Relaxed structures: Zn0.125Cd0.875Se/Cd0.375Mg0.625Se on Zn0.25Cd0.75Se(001)

Each layer is strained to the substrate's lattice, and an alloy is one quasirandom cell.

Bulk Zn0.125Cd0.875Se, strained in its (001) plane (14 Cd, 16 Se and 2 Zn atoms), relaxed in r2SCAN+rVV10:
32
Lattice="8.4825 0 0 0 8.4825 0 0 0 12.2771" pbc="T T T"
Cd 4.269 0.017 0.817
Zn 8.457 0.026 0.805
Cd 4.274 4.224 0.806
Cd 8.453 4.23 0.792
Se 2.007 0.005 2.197
Se 6.475 0.112 2.301
Se 2.121 4.242 2.303
Se 6.366 4.128 2.407
Cd 2.109 2.091 3.813
Zn 6.386 2.094 3.796
Cd 2.103 6.395 3.799
Cd 6.379 6.39 3.787
Se 4.361 2.105 5.226
Se 8.371 2.118 5.258
Se 4.242 6.364 5.335
Se 8.481 6.36 5.367
Cd 4.258 0.026 6.861
Cd 8.465 0.03 6.869
Cd 4.26 4.205 6.866
Cd 8.466 4.207 6.877
Se 2.119 0.007 8.411
Se 2.115 4.235 8.44
Se 6.361 8.482 8.441
Se 6.368 4.24 8.47
Cd 2.087 2.105 10.004
Cd 6.391 2.103 10.013
Cd 2.085 6.38 10.015
Cd 6.388 6.378 10.021
Se 4.239 2.119 11.515
Se 4.243 6.362 11.546
Se 8.481 2.011 11.622
Se 8.468 6.481 11.655

Bulk Cd0.375Mg0.625Se, strained in its (001) plane (6 Cd, 10 Mg and 16 Se atoms), relaxed in r2SCAN+rVV10:
32
Lattice="8.4825 0 0 0 8.4825 0 0 0 12.0029" pbc="T T T"
Mg 4.241 0 0.714
Mg 0 4.247 0.742
Mg 4.241 4.244 0.716
Cd 0.001 8.471 0.72
Se 2.127 4.304 2.18
Se 6.355 4.301 2.18
Se 2.177 8.435 2.232
Se 6.306 8.433 2.232
Cd 2.14 2.143 3.711
Cd 6.347 2.141 3.711
Mg 2.136 6.355 3.733
Mg 6.337 6.351 3.731
Se 4.238 6.299 5.218
Se 8.478 6.359 5.159
Se 0.003 2.126 5.256
Se 4.244 2.167 5.308
Cd 0.001 4.272 6.797
Mg 4.241 4.257 6.779
Cd 4.243 8.448 6.771
Cd 0.001 8.453 6.777
Se 2.18 4.246 8.307
Se 6.303 4.246 8.307
Se 2.122 8.475 8.356
Se 6.363 8.475 8.358
Mg 2.131 2.132 9.775
Mg 6.351 2.133 9.776
Mg 2.137 6.349 9.78
Mg 6.344 6.348 9.781
Se 0 2.177 11.22
Se 0 6.297 11.201
Se 4.241 2.121 11.262
Se 4.241 6.363 11.257

A superlattice of the two layers (29 Cd, 15 Mg, 48 Se and 4 Zn atoms), relaxed in r2SCAN:
96
Lattice="8.4825 0 0 0 8.4825 0 0 0 36.42" pbc="T T T"
Cd 8.447 4.254 0.731
Zn 8.452 0.02 0.767
Cd 4.277 4.254 0.761
Cd 4.273 8.482 0.756
Se 2.009 8.48 2.147
Se 6.471 0.107 2.262
Se 2.115 4.252 2.253
Se 6.37 4.138 2.367
Cd 2.109 2.095 3.766
Zn 6.387 2.1 3.764
Cd 2.099 6.396 3.773
Cd 6.38 6.391 3.767
Se 4.357 2.107 5.197
Se 8.375 2.119 5.23
Se 4.239 6.368 5.315
Se 8.481 6.362 5.352
Cd 4.257 0.031 6.849
Cd 8.465 0.034 6.86
Cd 4.258 4.206 6.852
Cd 8.467 4.206 6.866
Se 2.12 0.009 8.41
Se 6.36 0 8.439
Se 2.115 4.236 8.439
Se 6.367 4.24 8.466
Cd 2.089 2.106 10.012
Cd 6.39 2.104 10.02
Cd 2.087 6.382 10.024
Cd 6.387 6.378 10.029
Se 4.239 2.114 11.532
Se 8.481 2.012 11.639
Se 4.244 6.364 11.567
Se 8.468 6.48 11.673
Cd 4.269 0.018 13.128
Zn 8.459 0.027 13.109
Cd 4.274 4.219 13.106
Cd 8.457 4.229 13.099
Se 2.006 0.01 14.519
Se 6.478 0.116 14.618
Se 2.126 4.232 14.618
Se 6.364 4.122 14.717
Zn 6.384 2.095 16.131
Cd 2.112 6.392 16.115
Cd 6.374 6.388 16.098
Cd 2.115 2.091 16.155
Se 4.366 2.094 17.593
Se 8.37 2.159 17.609
Se 8.48 6.308 17.683
Se 4.247 6.382 17.673
Mg 4.267 0.013 19.107
Mg 4.267 4.226 19.07
Mg 8.462 4.22 19.143
Cd 8.461 0.011 19.158
Se 2.142 4.277 20.537
Se 6.344 4.296 20.588
Se 2.194 8.444 20.621
Se 6.29 8.428 20.673
Cd 2.148 2.143 22.117
Cd 6.34 2.144 22.135
Mg 2.143 6.338 22.103
Mg 6.341 6.338 22.15
Se 4.229 6.294 23.619
Se 0.013 6.354 23.555
Se 0.008 2.124 23.666
Se 4.238 2.173 23.734
Cd 0.004 4.273 25.209
Mg 4.238 4.266 25.193
Cd 0.004 8.447 25.191
Cd 4.239 8.444 25.185
Se 2.184 4.244 26.721
Se 6.3 4.245 26.716
Se 2.123 8.474 26.784
Se 6.36 8.474 26.779
Mg 2.14 2.139 28.198
Mg 6.341 2.14 28.198
Mg 2.142 6.339 28.197
Mg 6.339 6.339 28.197
Se 0.001 2.188 29.624
Se 0 6.281 29.594
Se 4.239 2.14 29.701
Se 4.239 6.346 29.677
Cd 0.004 8.463 31.101
Mg 4.234 8.473 31.12
Mg 0.003 4.251 31.156
Mg 4.235 4.256 31.185
Se 2.098 4.32 32.639
Se 6.38 4.313 32.618
Se 2.165 8.41 32.63
Se 6.314 8.416 32.607
Cd 2.09 2.114 34.116
Cd 6.388 2.113 34.099
Mg 2.088 6.379 34.204
Mg 6.384 6.378 34.162
Se 4.247 2.129 35.628
Se 4.258 6.364 35.586
Se 8.472 2.011 35.725
Se 8.454 6.492 35.694
